Relaxed structures from a DFT study of the 180° domain wall on (10-10) in R3c LiNbO3

They can include metastable forms and reference structures, such as a clean host or a free molecule. Learned potentials proposed many of the starting structures, and made any amorphous part.

The unit cell (LiNbO3), relaxed in r2SCAN+rVV10:
{"group": "R3c", "cell": {"a": 4.963, "c": 14.102}, "sites": [["Li", "6a", 0, 0, 0.3033], ["Nb", "6a", 0, 0, 0.0167], ["O", "18b", 0.0339, 0.3469, 0.58]]}

The unit cell (LiNbO3), relaxed in LDA:
{"group": "R3c", "cell": {"a": 4.916, "c": 13.963}, "sites": [["Li", "6a", 0, 0, 0.3035], ["Nb", "6a", 0, 0, 0.0152], ["O", "18b", 0.0336, 0.348, 0.5804]]}

The unit cell (LiNbO3), relaxed in HSE06:
{"group": "R3c", "cell": {"a": 4.977, "c": 14.09}, "sites": [["Li", "6a", 0, 0, 0.3022], ["Nb", "6a", 0, 0, 0.0171], ["O", "18b", 0.038, 0.3452, 0.5803]]}

The unit cell (LiNbO3), relaxed in r2SCAN:
{"group": "R3c", "cell": {"a": 4.984, "c": 14.14}, "sites": [["Li", "6a", 0, 0, 0.3028], ["Nb", "6a", 0, 0, 0.0169], ["O", "18b", 0.0356, 0.3461, 0.5801]]}

The unit cell (LiNbO3), relaxed in PBEsol:
{"group": "R3c", "cell": {"a": 4.979, "c": 14.087}, "sites": [["Li", "6a", 0, 0, 0.1972], ["Nb", "6a", 0, 0, 0.4839], ["O", "18b", 0.0132, 0.3703, 0.753]]}
